Relaxed structures: Fd-3m LaRh2(100) on Fm-3m Li2O(111)

3 cells of LaRh2(100) on 10 of Li2O(111), with [011] along [1-21]; the film is strained by +3.6% and −0.3% in the plane and −2.2% along its normal. The learned potential PET-MAD placed the film on the substrate, for up to three pairs of terminations. DFT then relaxed up to 6 Å on each side of the interface, with the rest of the substrate held and the rest of the film rigid, and the same atoms of each slab alone.

The interface (21 La, 140 Li, 70 O and 42 Rh atoms), relaxed in r2SCAN+rVV10:
273
Lattice="0 5.5906 0 -16.1387 0 0 0 0 44.8" pbc="T T F"
Li -16.137 1.861 7.055
Li -12.909 1.861 7.055
Li -9.681 1.861 7.055
Li -6.454 1.861 7.055
Li -3.226 1.861 7.055
Li -14.523 4.657 7.055
Li -11.295 4.657 7.055
Li -8.067 4.657 7.055
Li -4.84 4.657 7.055
Li -1.612 4.657 7.055
O -14.522 2.794 7.682
O -11.295 2.794 7.682
O -8.067 2.794 7.682
O -4.839 2.794 7.682
O -1.611 2.794 7.682
O -16.136 5.589 7.682
O -12.908 5.589 7.682
O -9.681 5.589 7.682
O -6.453 5.589 7.682
O -3.225 5.589 7.682
Li -14.521 0.932 8.341
Li -11.293 0.932 8.341
Li -8.065 0.932 8.341
Li -4.837 0.932 8.341
Li -1.61 0.932 8.341
Li -16.134 3.727 8.341
Li -12.907 3.727 8.341
Li -9.679 3.727 8.341
Li -6.451 3.727 8.341
Li -3.223 3.727 8.341
Li -14.524 2.793 9.653
Li -11.297 2.793 9.653
Li -8.069 2.793 9.653
Li -4.841 2.793 9.653
Li -1.613 2.793 9.653
Li -12.911 5.588 9.653
Li -9.683 5.588 9.653
Li -6.455 5.588 9.653
Li -3.227 5.588 9.653
Li 0 5.588 9.653
O -14.52 0.931 10.31
O -11.292 0.931 10.31
O -8.065 0.931 10.31
O -4.837 0.931 10.31
O -1.609 0.931 10.31
O -16.134 3.726 10.31
O -12.906 3.726 10.31
O -9.678 3.726 10.31
O -6.451 3.726 10.31
O -3.223 3.726 10.31
Li -12.91 1.862 10.957
Li -9.682 1.862 10.957
Li -6.454 1.862 10.957
Li -3.227 1.862 10.957
Li 0.001 1.862 10.957
Li -14.524 4.657 10.957
Li -11.296 4.657 10.957
Li -8.068 4.657 10.957
Li -4.84 4.657 10.957
Li -1.613 4.657 10.957
Li -14.525 0.932 12.262
Li -11.297 0.932 12.262
Li -8.069 0.932 12.262
Li -4.842 0.932 12.262
Li -1.614 0.932 12.262
Li -12.911 3.727 12.262
Li -9.683 3.727 12.262
Li -6.455 3.727 12.262
Li -3.228 3.727 12.262
Li 0 3.727 12.262
O -12.911 1.864 12.921
O -9.683 1.864 12.921
O -6.455 1.864 12.921
O -3.228 1.864 12.921
O 0 1.864 12.921
O -14.525 4.659 12.921
O -11.297 4.659 12.921
O -8.069 4.659 12.921
O -4.842 4.659 12.921
O -1.614 4.659 12.921
Li -12.911 0 13.58
Li -9.683 0 13.58
Li -6.455 0 13.58
Li -3.228 0 13.58
Li 0 0 13.58
Li -14.525 2.795 13.58
Li -11.297 2.795 13.58
Li -8.069 2.795 13.58
Li -4.842 2.795 13.58
Li -1.614 2.795 13.58
Li -12.911 1.864 14.897
Li -9.683 1.864 14.897
Li -6.455 1.864 14.897
Li -3.228 1.864 14.897
Li 0 1.864 14.897
Li -14.525 4.659 14.897
Li -11.297 4.659 14.897
Li -8.069 4.659 14.897
Li -4.842 4.659 14.897
Li -1.614 4.659 14.897
O -12.911 0 15.556
O -9.683 0 15.556
O -6.455 0 15.556
O -3.228 0 15.556
O 0 0 15.556
O -14.525 2.795 15.556
O -11.297 2.795 15.556
O -8.069 2.795 15.556
O -4.842 2.795 15.556
O -1.614 2.795 15.556
Li -14.525 0.932 16.215
Li -11.297 0.932 16.215
Li -8.069 0.932 16.215
Li -4.842 0.932 16.215
Li -1.614 0.932 16.215
Li -12.911 3.727 16.215
Li -9.683 3.727 16.215
Li -6.455 3.727 16.215
Li -3.228 3.727 16.215
Li 0 3.727 16.215
Li -12.911 0 17.533
Li -9.683 0 17.533
Li -6.455 0 17.533
Li -3.228 0 17.533
Li 0 0 17.533
Li -14.525 2.795 17.533
Li -11.297 2.795 17.533
Li -8.069 2.795 17.533
Li -4.842 2.795 17.533
Li -1.614 2.795 17.533
O -14.525 0.932 18.192
O -11.297 0.932 18.192
O -8.069 0.932 18.192
O -4.842 0.932 18.192
O -1.614 0.932 18.192
O -12.911 3.727 18.192
O -9.683 3.727 18.192
O -6.455 3.727 18.192
O -3.228 3.727 18.192
O 0 3.727 18.192
Li -12.911 1.864 18.851
Li -9.683 1.864 18.851
Li -6.455 1.864 18.851
Li -3.228 1.864 18.851
Li 0 1.864 18.851
Li -14.525 4.659 18.851
Li -11.297 4.659 18.851
Li -8.069 4.659 18.851
Li -4.842 4.659 18.851
Li -1.614 4.659 18.851
Li -8.062 0.945 20.14
Li -9.696 3.757 20.143
Li -6.448 3.762 20.149
Li -14.518 0.913 20.162
Li -1.593 0.918 20.195
Li -11.298 0.952 20.162
Li -4.844 0.953 20.166
Li -12.897 3.731 20.179
Li -3.234 3.717 20.178
Li 0 3.701 20.18
O -12.913 1.887 20.839
O -9.652 1.907 20.813
O -6.477 1.91 20.83
O -3.25 1.868 20.848
O -14.501 4.606 20.84
O -1.613 4.644 20.843
O -11.28 4.688 20.763
O -8.057 4.667 20.79
O -4.839 4.676 20.813
O -16.136 1.834 20.872
Li -9.642 0.074 21.435
Li -8.074 2.82 21.383
Li -3.233 0.005 21.464
Li -12.92 0.058 21.479
Li -6.463 0.072 21.463
Li -14.53 2.724 21.479
Li -11.252 2.807 21.503
Li -4.912 2.821 21.505
Li -1.629 2.776 21.529
Li -16.052 5.511 21.5
Li -11.253 4.78 22.626
Li -8.043 4.688 22.724
Li -3.362 1.89 22.801
Li -4.876 4.736 22.755
Li -1.612 4.713 22.795
Li -0.055 1.705 22.898
Li -9.606 1.902 22.914
Li -12.795 1.973 22.94
Li -14.335 4.471 22.902
Li -6.567 1.912 22.954
O -6.482 0.037 23.347
O -9.64 0.055 23.327
O -12.778 0.038 23.365
O -16.035 5.444 23.395
O -3.272 0.008 23.463
O -1.693 2.756 23.527
O -11.217 2.908 23.462
O -4.892 2.86 23.55
O -14.563 2.644 23.748
O -8.088 2.926 23.787
Li -14.321 0.72 24.04
Li -0.069 3.607 24.127
Li -9.779 3.968 24.053
Li -11.159 0.952 24.303
Li -6.394 3.973 24.272
Li -8.073 0.454 24.387
Li -5.134 0.9 24.424
Li -2.071 1.081 24.427
Li -12.135 4.275 24.492
Li -0.111 0.12 25.103
La -3.284 3.874 25.085
La -14.007 2.798 26.181
La -8.388 2.816 26.216
Rh -9.921 5.279 27.012
Rh -7.12 5.259 26.972
Rh -4.587 5.349 27.05
Rh -1.722 5.348 27.019
Rh -12.471 5.245 27.053
Rh -15.269 5.194 27.152
La -0.77 2.443 27.941
La -5.518 2.448 27.964
La -11.18 2.432 28.056
Rh -13.876 1.123 28.833
Rh -8.463 1.119 28.803
Rh -3.131 3.945 28.823
Rh -3.122 1.093 28.863
Rh -13.853 3.903 28.93
Rh -8.463 3.934 28.882
La -11.157 5.252 29.818
La -5.824 5.277 29.817
La -0.412 5.272 29.841
Rh -15.226 2.487 30.703
Rh -12.515 2.472 30.727
Rh -9.822 2.483 30.701
Rh -7.11 2.496 30.686
Rh -4.444 2.505 30.739
Rh -1.759 2.51 30.733
La -13.859 5.292 31.686
La -8.479 5.292 31.686
La -3.1 5.292 31.686
Rh -11.175 1.102 32.595
Rh -5.795 1.102 32.595
Rh -0.416 1.102 32.595
Rh -11.164 3.892 32.599
Rh -5.785 3.892 32.599
Rh -0.405 3.892 32.599
La -13.86 2.494 33.56
La -8.48 2.494 33.56
La -3.101 2.494 33.56
Rh -15.229 5.291 34.484
Rh -12.479 5.288 34.489
Rh -9.849 5.291 34.484
Rh -7.099 5.288 34.489
Rh -4.47 5.291 34.484
Rh -1.72 5.288 34.489
La -11.171 2.498 35.445
La -5.791 2.498 35.445
La -0.412 2.498 35.445
Rh -13.858 1.003 36.348
Rh -8.479 1.003 36.348
Rh -3.099 1.003 36.348
Rh -13.857 3.983 36.343
Rh -8.477 3.983 36.343
Rh -3.098 3.983 36.343
La -11.166 5.294 37.564
La -5.787 5.294 37.564
La -0.407 5.294 37.564
Rh -15.23 2.492 37.978
Rh -12.474 2.493 37.979
Rh -9.851 2.492 37.978
Rh -7.094 2.493 37.979
Rh -4.471 2.492 37.978
Rh -1.715 2.493 37.979

The strained slab of Fd-3m LaRh2(100) alone (21 La and 42 Rh atoms), relaxed in r2SCAN+rVV10:
63
Lattice="0 5.5906 0 -16.1387 0 0 0 0 25.6" pbc="T T F"
La -3.02 1.471 6.713
La -13.812 3.684 6.704
La -8.376 3.677 6.713
Rh -4.428 5.292 7.843
Rh -1.616 5.289 7.844
Rh -12.378 5.383 7.82
Rh -9.806 5.386 7.82
Rh -15.193 5.492 7.837
Rh -6.989 5.49 7.837
La -11.094 2.55 8.801
La -5.71 2.582 8.824
La -0.332 2.582 8.824
Rh -13.764 1.268 9.649
Rh -8.418 1.268 9.649
Rh -3.023 3.885 9.649
Rh -3.021 1.085 9.711
Rh -13.796 4.071 9.704
Rh -8.39 4.074 9.706
La -11.092 5.386 10.66
La -5.715 5.378 10.666
La -0.331 5.378 10.666
Rh -15.134 2.61 11.516
Rh -12.425 2.625 11.512
Rh -9.758 2.621 11.511
Rh -7.049 2.614 11.514
Rh -4.376 2.561 11.518
Rh -1.668 2.565 11.517
La -13.781 5.396 12.506
La -8.402 5.396 12.506
La -3.022 5.396 12.506
Rh -11.098 1.206 13.416
Rh -5.718 1.206 13.416
Rh -0.339 1.206 13.416
Rh -11.087 3.995 13.419
Rh -5.707 3.995 13.419
Rh -0.328 3.995 13.419
La -13.783 2.598 14.38
La -8.403 2.598 14.38
La -3.024 2.598 14.38
Rh -15.151 5.395 15.304
Rh -12.402 5.392 15.31
Rh -9.772 5.395 15.304
Rh -7.022 5.392 15.31
Rh -4.392 5.395 15.304
Rh -1.642 5.392 15.31
La -11.094 2.602 16.265
La -5.714 2.602 16.265
La -0.334 2.602 16.265
Rh -13.781 1.107 17.168
Rh -8.402 1.107 17.168
Rh -3.022 1.107 17.168
Rh -13.78 4.087 17.163
Rh -8.4 4.087 17.163
Rh -3.021 4.087 17.163
La -11.089 5.398 18.385
La -5.709 5.398 18.385
La -0.33 5.398 18.385
Rh -15.153 2.596 18.798
Rh -12.396 2.597 18.799
Rh -9.774 2.596 18.798
Rh -7.017 2.597 18.799
Rh -4.394 2.596 18.798
Rh -1.637 2.597 18.799

The interface (21 La, 140 Li, 70 O and 42 Rh atoms), relaxed in r2SCAN+rVV10:
273
Lattice="0 5.5906 0 -16.1387 0 0 0 0 44.8" pbc="T T F"
Li -16.137 1.861 7.05
Li -12.909 1.861 7.05
Li -9.681 1.861 7.05
Li -6.454 1.861 7.05
Li -3.226 1.861 7.05
Li -14.523 4.657 7.05
Li -11.295 4.657 7.05
Li -8.067 4.657 7.05
Li -4.84 4.657 7.05
Li -1.612 4.657 7.05
O -14.522 2.794 7.677
O -11.295 2.794 7.677
O -8.067 2.794 7.677
O -4.839 2.794 7.677
O -1.611 2.794 7.677
O -16.136 5.589 7.677
O -12.908 5.589 7.677
O -9.681 5.589 7.677
O -6.453 5.589 7.677
O -3.225 5.589 7.677
Li -14.521 0.932 8.336
Li -11.293 0.932 8.336
Li -8.065 0.932 8.336
Li -4.837 0.932 8.336
Li -1.61 0.932 8.336
Li -16.134 3.727 8.336
Li -12.907 3.727 8.336
Li -9.679 3.727 8.336
Li -6.451 3.727 8.336
Li -3.223 3.727 8.336
Li -14.524 2.793 9.647
Li -11.297 2.793 9.647
Li -8.069 2.793 9.647
Li -4.841 2.793 9.647
Li -1.613 2.793 9.647
Li -12.911 5.588 9.647
Li -9.683 5.588 9.647
Li -6.455 5.588 9.647
Li -3.227 5.588 9.647
Li 0 5.588 9.647
O -14.52 0.931 10.305
O -11.292 0.931 10.305
O -8.065 0.931 10.305
O -4.837 0.931 10.305
O -1.609 0.931 10.305
O -16.134 3.726 10.305
O -12.906 3.726 10.305
O -9.678 3.726 10.305
O -6.451 3.726 10.305
O -3.223 3.726 10.305
Li -12.91 1.862 10.951
Li -9.682 1.862 10.951
Li -6.454 1.862 10.951
Li -3.227 1.862 10.951
Li 0.001 1.862 10.951
Li -14.524 4.657 10.951
Li -11.296 4.657 10.951
Li -8.068 4.657 10.951
Li -4.84 4.657 10.951
Li -1.613 4.657 10.951
Li -14.525 0.932 12.257
Li -11.297 0.932 12.257
Li -8.069 0.932 12.257
Li -4.842 0.932 12.257
Li -1.614 0.932 12.257
Li -12.911 3.727 12.257
Li -9.683 3.727 12.257
Li -6.455 3.727 12.257
Li -3.228 3.727 12.257
Li 0 3.727 12.257
O -12.911 1.864 12.915
O -9.683 1.864 12.915
O -6.455 1.864 12.915
O -3.228 1.864 12.915
O 0 1.864 12.915
O -14.525 4.659 12.915
O -11.297 4.659 12.915
O -8.069 4.659 12.915
O -4.842 4.659 12.915
O -1.614 4.659 12.915
Li -12.911 0 13.574
Li -9.683 0 13.574
Li -6.455 0 13.574
Li -3.228 0 13.574
Li 0 0 13.574
Li -14.525 2.795 13.574
Li -11.297 2.795 13.574
Li -8.069 2.795 13.574
Li -4.842 2.795 13.574
Li -1.614 2.795 13.574
Li -12.911 1.864 14.892
Li -9.683 1.864 14.892
Li -6.455 1.864 14.892
Li -3.228 1.864 14.892
Li 0 1.864 14.892
Li -14.525 4.659 14.892
Li -11.297 4.659 14.892
Li -8.069 4.659 14.892
Li -4.842 4.659 14.892
Li -1.614 4.659 14.892
O -12.911 0 15.551
O -9.683 0 15.551
O -6.455 0 15.551
O -3.228 0 15.551
O 0 0 15.551
O -14.525 2.795 15.551
O -11.297 2.795 15.551
O -8.069 2.795 15.551
O -4.842 2.795 15.551
O -1.614 2.795 15.551
Li -14.525 0.932 16.21
Li -11.297 0.932 16.21
Li -8.069 0.932 16.21
Li -4.842 0.932 16.21
Li -1.614 0.932 16.21
Li -12.911 3.727 16.21
Li -9.683 3.727 16.21
Li -6.455 3.727 16.21
Li -3.228 3.727 16.21
Li 0 3.727 16.21
Li -12.911 0 17.527
Li -9.683 0 17.527
Li -6.455 0 17.527
Li -3.228 0 17.527
Li 0 0 17.527
Li -14.525 2.795 17.527
Li -11.297 2.795 17.527
Li -8.069 2.795 17.527
Li -4.842 2.795 17.527
Li -1.614 2.795 17.527
O -14.525 0.932 18.186
O -11.297 0.932 18.186
O -8.069 0.932 18.186
O -4.842 0.932 18.186
O -1.614 0.932 18.186
O -12.911 3.727 18.186
O -9.683 3.727 18.186
O -6.455 3.727 18.186
O -3.228 3.727 18.186
O 0 3.727 18.186
Li -12.911 1.864 18.845
Li -9.683 1.864 18.845
Li -6.455 1.864 18.845
Li -3.228 1.864 18.845
Li 0 1.864 18.845
Li -14.525 4.659 18.845
Li -11.297 4.659 18.845
Li -8.069 4.659 18.845
Li -4.842 4.659 18.845
Li -1.614 4.659 18.845
Li -14.527 0.935 20.144
Li -11.301 0.941 20.147
Li -16.133 3.728 20.147
Li -9.684 3.728 20.149
Li -8.053 0.928 20.173
Li -4.843 0.923 20.159
Li -1.624 0.917 20.174
Li -12.91 3.73 20.154
Li -6.463 3.739 20.173
Li -3.223 3.731 20.159
O -16.128 1.852 20.812
O -12.926 1.888 20.809
O -9.685 1.872 20.792
O -3.247 1.857 20.833
O -14.54 4.64 20.815
O -11.298 4.66 20.781
O -8.049 4.67 20.811
O -1.619 4.669 20.81
O -6.428 1.869 20.865
O -4.843 4.629 20.852
Li -12.928 0.03 21.432
Li -9.699 0.017 21.432
Li -4.834 2.793 21.438
Li -1.592 2.8 21.441
Li -6.395 0.008 21.527
Li -14.535 2.783 21.457
Li -11.294 2.797 21.462
Li -8.084 2.789 21.473
Li -16.104 5.582 21.463
Li -3.293 5.561 21.505
Li -11.351 4.673 22.734
Li -8.078 4.699 22.739
Li -1.609 4.718 22.75
Li -0.002 1.842 22.803
Li -12.915 1.921 22.824
Li -9.706 1.866 22.792
Li -3.184 1.885 22.793
Li -14.446 4.595 22.831
Li -6.464 1.948 22.901
Li -4.89 4.498 23.056
O -12.921 0.012 23.298
O -1.576 2.795 23.325
O -9.689 0.032 23.352
O -8.133 2.803 23.402
O -0.013 0.003 23.473
O -11.283 2.806 23.463
O -6.424 5.586 23.513
O -3.228 5.565 23.472
O -14.577 2.764 23.604
O -4.746 2.723 23.758
Li -14.475 0.86 24.019
Li -11.376 0.909 24.048
Li -4.79 0.855 23.971
Li -9.722 3.84 23.979
Li -0.067 3.758 23.97
Li -8.085 0.964 24.128
Li -1.64 1.046 24.136
Li -2.932 3.725 24.145
Li -12.782 3.802 24.309
Li -6.985 3.77 24.436
Rh -0.513 5.405 25.923
Rh -6.135 5.527 25.874
Rh -3.215 5.482 25.873
Rh -14.042 5.264 26.231
Rh -8.763 5.284 26.201
La -4.665 2.686 26.311
Rh -11.282 5.246 26.263
La -15.267 2.559 26.527
La -10.03 2.475 26.716
Rh -1.902 1.25 27.684
Rh -7.224 3.92 27.75
Rh -1.907 3.964 27.67
Rh -7.258 1.232 27.774
Rh -12.671 1.136 27.879
Rh -12.669 3.834 27.881
La -4.57 5.421 28.489
La -15.418 5.349 28.655
La -9.938 5.31 28.789
Rh -3.258 2.582 29.547
Rh -14.056 2.529 29.618
Rh -11.264 2.522 29.622
Rh -8.614 2.568 29.602
Rh -5.867 2.574 29.568
Rh -0.544 2.58 29.561
La -7.19 5.355 30.542
La -1.945 5.356 30.509
La -12.692 5.335 30.579
Rh -15.346 1.162 31.483
Rh -9.966 1.162 31.483
Rh -4.587 1.162 31.483
Rh -15.335 3.952 31.487
Rh -9.956 3.952 31.487
Rh -4.576 3.952 31.487
La -12.649 2.553 32.396
La -7.27 2.553 32.396
La -1.89 2.553 32.396
Rh -11.308 5.348 33.36
Rh -5.928 5.348 33.36
Rh -0.549 5.348 33.36
Rh -13.989 5.353 33.356
Rh -8.609 5.353 33.356
Rh -3.23 5.353 33.356
La -15.339 2.559 34.258
La -9.959 2.559 34.258
La -4.58 2.559 34.258
Rh -12.649 1.147 35.263
Rh -7.27 1.147 35.263
Rh -1.89 1.147 35.263
Rh -12.651 3.954 35.257
Rh -7.272 3.954 35.257
Rh -1.892 3.954 35.257
La -15.341 5.35 36
La -9.961 5.35 36
La -4.582 5.35 36
Rh -14.067 2.55 37.01
Rh -11.237 2.557 37.01
Rh -8.687 2.55 37.01
Rh -5.857 2.557 37.01
Rh -3.308 2.55 37.01
Rh -0.478 2.557 37.01
La -12.649 5.346 37.862
La -7.269 5.346 37.862
La -1.89 5.346 37.862

The strained slab of Fd-3m LaRh2(100) alone (21 La and 42 Rh atoms), relaxed in r2SCAN+rVV10:
63
Lattice="0 5.5906 0 -16.1387 0 0 0 0 25.6" pbc="T T F"
Rh -14.025 5.365 6.926
Rh -11.274 5.362 6.926
Rh -8.646 5.365 6.926
Rh -5.894 5.362 6.925
Rh -3.266 5.364 6.926
Rh -0.515 5.362 6.926
La -15.346 2.57 7.318
La -9.964 2.57 7.318
La -4.589 2.57 7.318
Rh -12.65 1.235 8.593
Rh -7.271 1.234 8.593
Rh -1.891 1.234 8.593
Rh -12.652 3.901 8.592
Rh -7.273 3.902 8.592
Rh -1.893 3.901 8.592
La -15.34 5.364 9.459
La -9.96 5.364 9.459
La -4.58 5.364 9.459
Rh -14.045 2.566 10.382
Rh -11.255 2.57 10.381
Rh -8.665 2.567 10.382
Rh -5.876 2.57 10.381
Rh -3.285 2.566 10.382
Rh -0.496 2.57 10.381
La -12.65 5.36 11.344
La -7.27 5.36 11.344
La -1.891 5.36 11.345
Rh -15.346 1.173 12.298
Rh -9.967 1.173 12.298
Rh -4.587 1.173 12.298
Rh -15.335 3.962 12.302
Rh -9.956 3.962 12.302
Rh -4.576 3.962 12.302
La -12.65 2.563 13.211
La -7.27 2.563 13.211
La -1.891 2.563 13.211
Rh -13.989 5.364 14.171
Rh -11.308 5.359 14.175
Rh -8.609 5.364 14.171
Rh -5.929 5.359 14.175
Rh -3.23 5.364 14.171
Rh -0.549 5.359 14.175
La -15.339 2.569 15.073
La -9.96 2.569 15.073
La -4.58 2.569 15.073
Rh -12.649 1.158 16.078
Rh -7.27 1.158 16.078
Rh -1.89 1.158 16.078
Rh -12.651 3.964 16.072
Rh -7.272 3.964 16.072
Rh -1.892 3.964 16.072
La -15.341 5.361 16.815
La -9.962 5.361 16.815
La -4.582 5.361 16.815
Rh -14.067 2.561 17.825
Rh -11.237 2.568 17.824
Rh -8.687 2.561 17.825
Rh -5.857 2.568 17.824
Rh -3.308 2.561 17.825
Rh -0.478 2.568 17.824
La -12.649 5.357 18.677
La -7.27 5.357 18.677
La -1.89 5.357 18.677

The interface (21 La, 140 Li, 70 O and 42 Rh atoms), relaxed in r2SCAN+rVV10:
273
Lattice="0 5.5906 0 -16.1387 0 0 0 0 44.8" pbc="T T F"
Li -16.137 1.861 6.976
Li -12.909 1.861 6.976
Li -9.681 1.861 6.976
Li -6.454 1.861 6.976
Li -3.226 1.861 6.976
Li -14.523 4.657 6.976
Li -11.295 4.657 6.976
Li -8.067 4.657 6.976
Li -4.84 4.657 6.976
Li -1.612 4.657 6.976
O -14.522 2.794 7.603
O -11.295 2.794 7.603
O -8.067 2.794 7.603
O -4.839 2.794 7.603
O -1.611 2.794 7.603
O -16.136 5.589 7.603
O -12.908 5.589 7.603
O -9.681 5.589 7.603
O -6.453 5.589 7.603
O -3.225 5.589 7.603
Li -14.521 0.932 8.261
Li -11.293 0.932 8.261
Li -8.065 0.932 8.261
Li -4.837 0.932 8.261
Li -1.61 0.932 8.261
Li -16.134 3.727 8.261
Li -12.907 3.727 8.261
Li -9.679 3.727 8.261
Li -6.451 3.727 8.261
Li -3.223 3.727 8.261
Li -14.524 2.793 9.573
Li -11.297 2.793 9.573
Li -8.069 2.793 9.573
Li -4.841 2.793 9.573
Li -1.613 2.793 9.573
Li -12.911 5.588 9.573
Li -9.683 5.588 9.573
Li -6.455 5.588 9.573
Li -3.227 5.588 9.573
Li 0 5.588 9.573
O -14.52 0.931 10.23
O -11.292 0.931 10.23
O -8.065 0.931 10.23
O -4.837 0.931 10.23
O -1.609 0.931 10.23
O -16.134 3.726 10.23
O -12.906 3.726 10.23
O -9.678 3.726 10.23
O -6.451 3.726 10.23
O -3.223 3.726 10.23
Li -12.91 1.862 10.877
Li -9.682 1.862 10.877
Li -6.454 1.862 10.877
Li -3.227 1.862 10.877
Li 0.001 1.862 10.877
Li -14.524 4.657 10.877
Li -11.296 4.657 10.877
Li -8.068 4.657 10.877
Li -4.84 4.657 10.877
Li -1.613 4.657 10.877
Li -14.525 0.932 12.182
Li -11.297 0.932 12.182
Li -8.069 0.932 12.182
Li -4.842 0.932 12.182
Li -1.614 0.932 12.182
Li -12.911 3.727 12.182
Li -9.683 3.727 12.182
Li -6.455 3.727 12.182
Li -3.228 3.727 12.182
Li 0 3.727 12.182
O -12.911 1.864 12.841
O -9.683 1.864 12.841
O -6.455 1.864 12.841
O -3.228 1.864 12.841
O 0 1.864 12.841
O -14.525 4.659 12.841
O -11.297 4.659 12.841
O -8.069 4.659 12.841
O -4.842 4.659 12.841
O -1.614 4.659 12.841
Li -12.911 0 13.5
Li -9.683 0 13.5
Li -6.455 0 13.5
Li -3.228 0 13.5
Li 0 0 13.5
Li -14.525 2.795 13.5
Li -11.297 2.795 13.5
Li -8.069 2.795 13.5
Li -4.842 2.795 13.5
Li -1.614 2.795 13.5
Li -12.911 1.864 14.818
Li -9.683 1.864 14.818
Li -6.455 1.864 14.818
Li -3.228 1.864 14.818
Li 0 1.864 14.818
Li -14.525 4.659 14.818
Li -11.297 4.659 14.818
Li -8.069 4.659 14.818
Li -4.842 4.659 14.818
Li -1.614 4.659 14.818
O -12.911 0 15.477
O -9.683 0 15.477
O -6.455 0 15.477
O -3.228 0 15.477
O 0 0 15.477
O -14.525 2.795 15.477
O -11.297 2.795 15.477
O -8.069 2.795 15.477
O -4.842 2.795 15.477
O -1.614 2.795 15.477
Li -14.525 0.932 16.136
Li -11.297 0.932 16.136
Li -8.069 0.932 16.136
Li -4.842 0.932 16.136
Li -1.614 0.932 16.136
Li -12.911 3.727 16.136
Li -9.683 3.727 16.136
Li -6.455 3.727 16.136
Li -3.228 3.727 16.136
Li 0 3.727 16.136
Li -12.911 0 17.453
Li -9.683 0 17.453
Li -6.455 0 17.453
Li -3.228 0 17.453
Li 0 0 17.453
Li -14.525 2.795 17.453
Li -11.297 2.795 17.453
Li -8.069 2.795 17.453
Li -4.842 2.795 17.453
Li -1.614 2.795 17.453
O -14.525 0.932 18.112
O -11.297 0.932 18.112
O -8.069 0.932 18.112
O -4.842 0.932 18.112
O -1.614 0.932 18.112
O -12.911 3.727 18.112
O -9.683 3.727 18.112
O -6.455 3.727 18.112
O -3.228 3.727 18.112
O 0 3.727 18.112
Li -12.911 1.864 18.771
Li -9.683 1.864 18.771
Li -6.455 1.864 18.771
Li -3.228 1.864 18.771
Li 0 1.864 18.771
Li -14.525 4.659 18.771
Li -11.297 4.659 18.771
Li -8.069 4.659 18.771
Li -4.842 4.659 18.771
Li -1.614 4.659 18.771
Li -14.546 0.922 20.083
Li -11.289 0.923 20.09
Li -8.069 0.924 20.124
Li -4.85 0.923 20.09
Li -1.593 0.922 20.083
Li -12.91 3.734 20.084
Li -9.68 3.747 20.09
Li -6.459 3.747 20.09
Li -3.228 3.734 20.084
Li 0 3.75 20.061
O -12.914 1.878 20.702
O -9.684 1.859 20.747
O -6.455 1.86 20.747
O -3.225 1.879 20.702
O 0 1.853 20.72
O -14.534 4.659 20.752
O -11.306 4.659 20.778
O -8.069 4.684 20.787
O -4.833 4.66 20.777
O -1.605 4.659 20.752
Li -14.559 2.823 21.339
Li -1.58 2.823 21.339
Li -12.939 0.011 21.388
Li -3.2 0.011 21.387
Li -11.268 2.802 21.363
Li -4.871 2.803 21.363
Li -8.069 2.853 21.386
Li -9.713 5.549 21.487
Li 0 5.522 21.478
Li -6.426 5.55 21.487
Li 0 1.916 22.629
Li -12.954 2.014 22.584
Li -3.184 2.014 22.584
Li -9.631 1.939 22.686
Li -6.506 1.939 22.685
Li -14.447 4.538 22.908
Li -11.494 4.49 22.899
Li -4.648 4.492 22.899
Li -1.692 4.539 22.908
Li -8.068 4.678 22.919
O -12.957 0.12 23.306
O -3.182 0.12 23.305
O -14.558 2.728 23.293
O -11.305 2.719 23.332
O -4.833 2.721 23.332
O -1.581 2.728 23.293
O -8.069 2.824 23.292
O -0.001 0 23.559
O -9.726 0.054 23.599
O -6.41 0.055 23.596
Li -11.372 0.956 23.585
Li -4.765 0.958 23.586
Li -14.507 0.988 23.799
Li -1.633 0.988 23.798
Li -8.068 1.205 24.145
Li 0.001 3.461 24.242
Li -9.731 3.574 24.241
Li -6.409 3.574 24.242
Li -13.047 2.921 24.633
Li -3.095 2.923 24.631
Rh -13.062 5.307 25.464
Rh -3.078 5.307 25.463
Rh -8.075 4.97 25.712
La -0.001 0.287 26.072
La -10.654 0.523 26.169
La -5.487 0.518 26.168
Rh -14.753 3.737 27.134
Rh -1.406 3.743 27.144
Rh -9.41 3.505 27.325
Rh -6.749 3.514 27.337
Rh -12.121 3.601 27.286
Rh -4.039 3.595 27.275
La -13.468 1.035 28.077
La -2.673 1.037 28.076
La -8.07 0.898 28.206
Rh -0.004 2.213 28.981
Rh -10.804 2.134 29.077
Rh -5.341 2.134 29.075
Rh -10.767 4.97 29.09
Rh -5.375 4.97 29.091
Rh 0 5.008 29.055
La -8.071 3.618 30.016
La -13.478 3.702 29.965
La -2.664 3.704 29.965
Rh -14.792 0.797 30.924
Rh -12.098 0.789 30.93
Rh -9.413 0.797 30.924
Rh -6.718 0.789 30.93
Rh -4.033 0.797 30.924
Rh -1.339 0.789 30.93
La -16.134 3.59 31.884
La -10.755 3.59 31.884
La -5.375 3.59 31.884
Rh -13.44 2.19 32.798
Rh -8.06 2.19 32.798
Rh -2.68 2.19 32.798
Rh -13.45 4.99 32.794
Rh -8.071 4.99 32.794
Rh -2.691 4.99 32.794
La -10.861 0.791 33.715
La -5.481 0.791 33.715
La -0.101 0.791 33.715
Rh -14.731 3.591 34.718
Rh -12.084 3.599 34.675
Rh -9.351 3.591 34.718
Rh -6.704 3.599 34.675
Rh -3.972 3.591 34.718
Rh -1.325 3.599 34.675
La -13.63 0.831 35.631
La -8.25 0.831 35.631
La -2.871 0.831 35.631
Rh -10.797 2.177 36.468
Rh -5.418 2.177 36.468
Rh -0.038 2.177 36.468
Rh -10.761 4.996 36.454
Rh -5.381 4.996 36.454
Rh -0.002 4.996 36.454
La -13.248 3.653 37.66
La -7.869 3.653 37.66
La -2.489 3.653 37.66
Rh -12.424 0.697 37.989
Rh -7.044 0.697 37.989
Rh -1.665 0.697 37.989
